Relaxed point defects in MoB (Cmcm)

Each is one defect in a periodic cell, named by the atoms that it adds and removes. Nearby atoms may have rearranged, and its site needn't be the most stable one. Unless it was free, the lattice is the bulk crystal's, which may come from another functional.

One interstitial H atom (B20HMo20), relaxed in r2SCAN with the lattice free:
41
Lattice="1.5743 -4.2682 6.1682 1.5743 4.2682 6.1682 -9.4484 0 -6.1675" pbc="T T T"
B -7.872 0.451 -3.86
B -7.875 -0.523 -2.329
B -4.715 -0.515 -2.335
Mo -6.297 1.226 -2.338
Mo -6.295 -1.214 -0.826
B -7.877 0.51 -0.792
B -4.718 0.51 -0.792
Mo -7.879 3.017 -0.796
Mo -4.696 -3.086 0.754
H -6.297 -2.124 0.755
B -4.698 -0.47 0.755
B -1.583 -0.539 0.754
Mo -6.297 1.228 0.755
Mo -3.14 1.229 0.753
B -6.297 3.721 0.755
Mo -0.005 -1.254 2.302
Mo -6.3 -1.214 2.336
Mo -3.152 -1.242 2.298
B -4.717 0.51 2.301
B -1.58 0.491 2.298
Mo -4.715 3.017 2.306
Mo -1.573 -3.043 3.839
B -4.719 -0.523 3.839
B -1.573 -0.522 3.839
Mo -6.298 1.226 3.848
Mo -3.145 1.218 3.849
Mo -0.001 1.218 3.828
B -0.005 -3.776 5.381
Mo -3.141 -1.254 5.375
Mo 0.006 -1.242 5.38
B -4.723 0.451 5.37
B -1.566 0.491 5.379
Mo -1.579 3.025 5.38
Mo 1.551 -3.086 6.923
B -1.563 -0.539 6.923
B 1.552 -0.47 6.922
Mo -0.006 1.229 6.925
Mo 0.007 -1.244 8.465
B -1.566 0.492 8.464
B 1.572 0.51 8.469
B 1.569 -0.515 10.012
